Relaxed structures from a DFT study of EtSH adsorbed on hydroxylated monoclinic HfO2(001), with 7.6 bridging OH per nm²

They can include metastable forms and reference structures, such as a clean host or a free molecule. Learned potentials proposed many of the starting structures, and made any amorphous part.

A slab (C2H22Hf32O72S), relaxed in r2SCAN+rVV10 with the first 36 atoms held:
129
Lattice="10.179 0 0 0 10.3684 0 0 0 32" pbc="T T F"
H 3.292 1.962 5
H 8.381 1.962 5.001
H 3.289 7.146 5
H 8.379 7.145 5
O 3.831 1.323 5.473
O 8.92 1.323 5.473
O 3.829 6.508 5.472
O 8.919 6.507 5.472
H 0.565 0.193 5.641
H 5.654 0.192 5.641
H 0.564 5.377 5.64
H 5.653 5.374 5.643
O 4.339 3.885 5.775
O 9.429 3.885 5.775
O 4.34 9.069 5.774
O 9.429 9.069 5.774
O 1.188 0.791 6.1
O 6.277 0.791 6.099
O 1.187 5.975 6.099
O 6.276 5.973 6.1
Hf 2.993 4.966 6.691
Hf 8.083 4.966 6.691
Hf 2.994 10.15 6.691
Hf 8.083 10.15 6.691
Hf 5.069 2.405 6.925
Hf 10.159 2.406 6.925
Hf 5.069 7.59 6.924
Hf 10.158 7.59 6.924
O 1.733 3.438 7.218
O 6.823 3.437 7.218
O 1.733 8.621 7.218
O 6.823 8.621 7.218
O 3.591 1.225 8.029
O 8.681 1.225 8.029
O 3.591 6.409 8.028
O 8.681 6.409 8.028
O 4.034 3.887 8.31
O 9.123 3.887 8.311
O 4.037 9.072 8.31
O 9.122 9.072 8.315
O 0.812 1.647 8.837
O 5.905 1.643 8.836
O 0.813 6.83 8.837
O 5.903 6.829 8.835
Hf 2.464 2.77 9.201
Hf 7.553 2.772 9.203
Hf 2.464 7.956 9.2
Hf 7.549 7.958 9.205
Hf 4.706 0.215 9.659
Hf 9.788 0.218 9.656
Hf 4.698 5.401 9.653
Hf 9.787 5.402 9.654
O 1.297 4.259 9.942
O 6.386 4.258 9.945
O 1.305 9.454 9.932
O 6.393 9.445 9.955
O 3.133 1.326 10.598
O 8.217 1.327 10.604
O 3.129 6.511 10.594
O 8.217 6.514 10.598
O 3.619 3.838 10.873
O 8.71 3.836 10.873
O 3.628 9.021 10.872
O 8.714 9.027 10.887
O 0.359 0.896 11.537
O 5.452 0.899 11.544
O 0.352 6.077 11.534
O 5.453 6.088 11.529
Hf 2.05 4.946 11.813
Hf 7.146 4.948 11.816
Hf 2.054 10.127 11.811
Hf 7.158 10.139 11.84
Hf 4.278 2.396 12.269
Hf 9.371 2.394 12.276
Hf 4.299 7.585 12.265
Hf 9.374 7.586 12.273
O 0.856 3.507 12.624
O 5.936 3.514 12.623
O 0.89 8.648 12.579
O 5.97 8.683 12.623
O 2.694 1.276 13.17
O 7.8 1.291 13.191
O 2.727 6.458 13.161
O 7.797 6.469 13.173
O 3.164 3.944 13.435
O 8.252 3.953 13.427
O 3.184 9.128 13.429
O 8.284 9.147 13.474
O 4.965 1.774 14.266
O 10.073 1.774 14.267
O 5.005 6.943 14.272
O 10.1 6.927 14.259
Hf 1.668 2.763 14.538
Hf 6.747 2.763 14.533
Hf 1.694 7.918 14.506
Hf 6.773 7.953 14.544
Hf 3.734 0.212 14.78
Hf 3.755 5.391 14.782
Hf 8.837 5.393 14.781
Hf 8.835 0.245 14.872
O 0.514 9.556 15.211
O 0.487 4.403 15.339
O 5.556 9.591 15.314
O 5.573 4.405 15.35
O 2.373 1.28 15.722
O 7.338 1.255 15.707
O 2.406 6.462 15.713
O 7.498 6.474 15.72
H 1.109 10.181 15.67
H 6.18 10.26 15.688
H 1.111 5.021 15.772
H 6.202 5.019 15.782
O 2.927 3.836 15.992
O 8.021 3.824 15.969
O 2.911 9.024 15.998
O 7.988 9.02 16.031
H 3.492 3.185 16.416
H 3.479 8.366 16.407
H 8.572 3.244 16.503
H 8.513 8.339 16.46
S 9.604 1.171 17.473
H 0.415 8.682 17.607
H 1.629 0.48 17.845
H 8.523 0.617 18.044
C 0.719 0.291 18.418
C 0.452 9.176 18.577
H 9.693 8.993 19.107
H 1.26 8.717 19.151
H 0.809 0.793 19.381

A slab (C2H22Hf32O72S), relaxed in r2SCAN+rVV10 with the first 36 atoms held:
129
Lattice="10.179 0 0 0 10.3684 0 0 0 32" pbc="T T F"
H 3.292 1.962 5
H 8.381 1.962 5.001
H 3.289 7.146 5
H 8.379 7.145 5
O 3.831 1.323 5.473
O 8.92 1.323 5.473
O 3.829 6.508 5.472
O 8.919 6.507 5.472
H 0.565 0.193 5.641
H 5.654 0.192 5.641
H 0.564 5.377 5.64
H 5.653 5.374 5.643
O 4.339 3.885 5.775
O 9.429 3.885 5.775
O 4.34 9.069 5.774
O 9.429 9.069 5.774
O 1.188 0.791 6.1
O 6.277 0.791 6.099
O 1.187 5.975 6.099
O 6.276 5.973 6.1
Hf 2.993 4.966 6.691
Hf 8.083 4.966 6.691
Hf 2.994 10.15 6.691
Hf 8.083 10.15 6.691
Hf 5.069 2.405 6.925
Hf 10.159 2.406 6.925
Hf 5.069 7.59 6.924
Hf 10.158 7.59 6.924
O 1.733 3.438 7.218
O 6.823 3.437 7.218
O 1.733 8.621 7.218
O 6.823 8.621 7.218
O 3.591 1.225 8.029
O 8.681 1.225 8.029
O 3.591 6.409 8.028
O 8.681 6.409 8.028
O 4.034 3.887 8.31
O 9.123 3.887 8.311
O 4.037 9.072 8.31
O 9.122 9.072 8.315
O 0.812 1.648 8.838
O 5.905 1.643 8.836
O 0.813 6.83 8.837
O 5.903 6.829 8.835
Hf 2.464 2.77 9.201
Hf 7.553 2.772 9.203
Hf 2.464 7.956 9.2
Hf 7.549 7.958 9.205
Hf 4.706 0.215 9.659
Hf 9.788 0.218 9.655
Hf 4.698 5.401 9.653
Hf 9.787 5.402 9.654
O 1.297 4.259 9.942
O 6.386 4.258 9.945
O 1.305 9.455 9.931
O 6.393 9.446 9.955
O 3.133 1.326 10.598
O 8.217 1.327 10.604
O 3.13 6.511 10.594
O 8.217 6.514 10.598
O 3.619 3.838 10.873
O 8.71 3.836 10.873
O 3.628 9.021 10.871
O 8.715 9.027 10.886
O 0.358 0.895 11.537
O 5.452 0.899 11.544
O 0.351 6.075 11.535
O 5.453 6.087 11.529
Hf 2.05 4.946 11.812
Hf 7.146 4.948 11.816
Hf 2.054 10.127 11.811
Hf 7.158 10.139 11.839
Hf 4.278 2.396 12.269
Hf 9.371 2.394 12.276
Hf 4.299 7.585 12.264
Hf 9.374 7.586 12.273
O 0.856 3.506 12.624
O 5.936 3.514 12.623
O 0.892 8.645 12.577
O 5.97 8.683 12.622
O 2.694 1.276 13.17
O 7.8 1.291 13.191
O 2.728 6.457 13.161
O 7.798 6.469 13.172
O 3.164 3.943 13.434
O 8.253 3.953 13.427
O 3.185 9.128 13.428
O 8.284 9.147 13.473
O 4.965 1.774 14.267
O 10.073 1.775 14.268
O 5.005 6.943 14.272
O 10.1 6.928 14.261
Hf 1.668 2.762 14.538
Hf 6.747 2.763 14.534
Hf 1.695 7.918 14.505
Hf 6.774 7.953 14.543
Hf 3.734 0.212 14.779
Hf 3.756 5.39 14.782
Hf 8.837 5.394 14.781
Hf 8.836 0.245 14.871
O 0.518 9.559 15.203
O 0.487 4.403 15.337
O 5.556 9.591 15.313
O 5.573 4.405 15.351
O 2.372 1.278 15.721
O 7.34 1.255 15.707
O 2.407 6.462 15.713
O 7.496 6.473 15.719
H 1.113 10.188 15.659
H 6.181 10.26 15.687
H 1.112 5.022 15.771
H 6.202 5.022 15.781
O 2.928 3.835 15.992
O 8.021 3.824 15.97
O 2.912 9.023 15.998
O 7.991 9.018 16.029
H 3.491 3.185 16.419
H 3.483 8.364 16.402
H 8.576 3.24 16.495
H 8.516 8.339 16.459
S 9.614 1.151 17.476
H 0.41 8.653 17.564
H 1.633 0.437 17.831
H 8.53 0.597 18.04
C 0.723 0.248 18.404
C 0.447 9.132 18.542
H 1.251 8.662 19.112
H 9.686 8.946 19.065
H 0.819 0.734 19.375

A slab (C2H22Hf32O72S), relaxed in r2SCAN+rVV10 with the first 36 atoms held:
129
Lattice="10.179 0 0 0 10.3684 0 0 0 32" pbc="T T F"
H 3.292 1.962 5
H 8.381 1.962 5.001
H 3.289 7.146 5
H 8.379 7.145 5
O 3.831 1.323 5.473
O 8.92 1.323 5.473
O 3.829 6.508 5.472
O 8.919 6.507 5.472
H 0.565 0.193 5.641
H 5.654 0.192 5.641
H 0.564 5.377 5.64
H 5.653 5.374 5.643
O 4.339 3.885 5.775
O 9.429 3.885 5.775
O 4.34 9.069 5.774
O 9.429 9.069 5.774
O 1.188 0.791 6.1
O 6.277 0.791 6.099
O 1.187 5.975 6.099
O 6.276 5.973 6.1
Hf 2.993 4.966 6.691
Hf 8.083 4.966 6.691
Hf 2.994 10.15 6.691
Hf 8.083 10.15 6.691
Hf 5.069 2.405 6.925
Hf 10.159 2.406 6.925
Hf 5.069 7.59 6.924
Hf 10.158 7.59 6.924
O 1.733 3.438 7.218
O 6.823 3.437 7.218
O 1.733 8.621 7.218
O 6.823 8.621 7.218
O 3.591 1.225 8.029
O 8.681 1.225 8.029
O 3.591 6.409 8.028
O 8.681 6.409 8.028
O 4.034 3.887 8.31
O 9.123 3.887 8.311
O 4.037 9.072 8.311
O 9.121 9.072 8.316
O 0.812 1.646 8.837
O 5.905 1.642 8.836
O 0.814 6.829 8.835
O 5.903 6.829 8.835
Hf 2.464 2.77 9.2
Hf 7.553 2.772 9.203
Hf 2.463 7.956 9.2
Hf 7.549 7.958 9.206
Hf 4.707 0.215 9.659
Hf 9.788 0.218 9.656
Hf 4.698 5.401 9.652
Hf 9.787 5.402 9.654
O 1.296 4.258 9.941
O 6.386 4.258 9.945
O 1.303 9.451 9.935
O 6.393 9.444 9.957
O 3.133 1.325 10.599
O 8.217 1.327 10.604
O 3.13 6.511 10.593
O 8.216 6.514 10.599
O 3.618 3.838 10.871
O 8.71 3.837 10.872
O 3.628 9.021 10.873
O 8.713 9.027 10.889
O 0.36 0.898 11.535
O 5.454 0.899 11.542
O 0.354 6.081 11.53
O 5.452 6.088 11.529
Hf 2.051 4.947 11.81
Hf 7.144 4.948 11.817
Hf 2.051 10.125 11.813
Hf 7.159 10.139 11.841
Hf 4.276 2.393 12.267
Hf 9.373 2.396 12.274
Hf 4.3 7.587 12.266
Hf 9.371 7.583 12.275
O 0.855 3.511 12.624
O 5.934 3.512 12.621
O 0.883 8.652 12.586
O 5.97 8.685 12.626
O 2.69 1.275 13.171
O 7.804 1.292 13.19
O 2.729 6.457 13.16
O 7.794 6.468 13.175
O 3.166 3.943 13.433
O 8.251 3.951 13.426
O 3.18 9.126 13.43
O 8.284 9.147 13.481
O 4.961 1.769 14.258
O 10.079 1.773 14.267
O 5.007 6.945 14.274
O 10.102 6.913 14.253
Hf 1.674 2.764 14.534
Hf 6.742 2.756 14.528
Hf 1.691 7.913 14.507
Hf 6.771 7.96 14.549
Hf 3.729 0.21 14.785
Hf 3.756 5.392 14.78
Hf 8.834 5.388 14.782
Hf 8.833 0.253 14.874
O 0.497 9.527 15.231
O 0.482 4.394 15.345
O 5.569 4.401 15.346
O 5.551 9.59 15.321
O 7.316 1.236 15.698
O 2.385 1.293 15.729
O 2.405 6.459 15.712
O 7.509 6.485 15.724
H 1.085 10.113 15.741
H 6.176 10.272 15.675
H 1.108 5.014 15.776
H 6.198 5.004 15.791
O 2.927 3.841 15.993
O 8.009 3.815 15.963
O 2.901 9.022 15.997
O 7.997 9.031 16.046
H 3.491 3.184 16.408
H 8.541 8.322 16.403
H 3.459 8.368 16.425
H 8.53 3.237 16.529
S 9.713 1.282 17.421
H 0.87 1.144 17.544
H 0.05 8.76 17.749
H 8.173 10.144 18.326
C 9.175 0.053 18.658
C 10.096 9.219 18.729
H 0.907 9.502 19.091
H 9.684 8.474 19.412
H 9.099 0.56 19.62

A slab (C2H22Hf32O72S), relaxed in r2SCAN+rVV10 with the first 36 atoms held:
129
Lattice="10.179 0 0 0 10.3684 0 0 0 32" pbc="T T F"
H 3.292 1.962 5
H 8.381 1.962 5.001
H 3.289 7.146 5
H 8.379 7.145 5
O 3.831 1.323 5.473
O 8.92 1.323 5.473
O 3.829 6.508 5.472
O 8.919 6.507 5.472
H 0.565 0.193 5.641
H 5.654 0.192 5.641
H 0.564 5.377 5.64
H 5.653 5.374 5.643
O 4.339 3.885 5.775
O 9.429 3.885 5.775
O 4.34 9.069 5.774
O 9.429 9.069 5.774
O 1.188 0.791 6.1
O 6.277 0.791 6.099
O 1.187 5.975 6.099
O 6.276 5.973 6.1
Hf 2.993 4.966 6.691
Hf 8.083 4.966 6.691
Hf 2.994 10.15 6.691
Hf 8.083 10.15 6.691
Hf 5.069 2.405 6.925
Hf 10.159 2.406 6.925
Hf 5.069 7.59 6.924
Hf 10.158 7.59 6.924
O 1.733 3.438 7.218
O 6.823 3.437 7.218
O 1.733 8.621 7.218
O 6.823 8.621 7.218
O 3.591 1.225 8.029
O 8.681 1.225 8.029
O 3.591 6.409 8.028
O 8.681 6.409 8.028
O 4.032 3.887 8.316
O 9.126 3.888 8.312
O 4.034 9.071 8.31
O 9.124 9.071 8.31
O 0.814 1.645 8.835
O 5.904 1.645 8.835
O 0.816 6.827 8.836
O 5.902 6.83 8.836
Hf 2.46 2.774 9.206
Hf 7.553 2.772 9.2
Hf 2.463 7.956 9.203
Hf 7.553 7.954 9.2
Hf 4.697 0.218 9.654
Hf 9.788 0.217 9.653
Hf 4.699 5.403 9.655
Hf 9.796 5.399 9.659
O 6.392 4.267 9.935
O 1.296 9.442 9.945
O 6.386 9.442 9.941
O 1.303 4.26 9.957
O 3.127 1.33 10.599
O 8.219 1.327 10.594
O 3.128 6.511 10.603
O 8.222 6.509 10.598
O 3.624 3.843 10.889
O 8.717 3.837 10.874
O 3.62 9.022 10.872
O 8.708 9.022 10.871
O 0.363 0.904 11.53
O 5.444 0.897 11.53
O 0.365 6.083 11.542
O 5.45 6.083 11.534
Hf 7.141 4.941 11.813
Hf 2.07 4.955 11.841
Hf 2.055 10.133 11.817
Hf 7.141 10.132 11.811
Hf 4.282 2.399 12.276
Hf 9.389 2.403 12.267
Hf 4.284 7.58 12.274
Hf 9.366 7.577 12.267
O 0.88 3.502 12.627
O 5.971 3.47 12.588
O 0.845 8.696 12.621
O 5.944 8.695 12.624
O 2.704 1.284 13.175
O 7.818 1.273 13.16
O 2.714 6.476 13.19
O 7.78 6.46 13.171
O 8.27 3.942 13.431
O 3.162 9.135 13.426
O 8.255 9.127 13.433
O 3.194 3.963 13.482
O 5.013 1.729 14.253
O 10.096 1.761 14.275
O 4.99 6.955 14.265
O 10.052 6.953 14.259
Hf 6.78 2.73 14.508
Hf 1.653 7.94 14.529
Hf 6.764 7.948 14.535
Hf 1.681 2.776 14.55
Hf 3.744 0.204 14.782
Hf 8.845 0.208 14.781
Hf 8.819 5.394 14.785
Hf 3.745 5.436 14.874
O 5.585 4.341 15.236
O 0.462 4.407 15.322
O 0.479 9.584 15.346
O 5.571 9.578 15.345
O 2.42 1.302 15.724
O 7.494 1.275 15.712
H 6.173 4.926 15.747
H 1.088 5.088 15.676
O 2.229 6.421 15.699
O 7.475 6.478 15.728
H 1.108 10.188 15.792
H 6.196 10.197 15.777
O 2.908 3.847 16.047
O 7.99 3.839 15.997
O 2.919 9 15.963
O 8.016 9.026 15.993
H 3.456 3.139 16.398
H 8.549 3.186 16.427
H 8.581 8.369 16.408
H 3.442 8.423 16.529
S 4.627 6.472 17.419
H 5.957 6.309 17.569
H 5.113 3.586 17.805
H 3.05 4.993 18.297
C 4.042 5.268 18.657
C 4.952 4.061 18.773
H 5.931 4.343 19.165
H 4.513 3.328 19.454
H 3.941 5.789 19.609
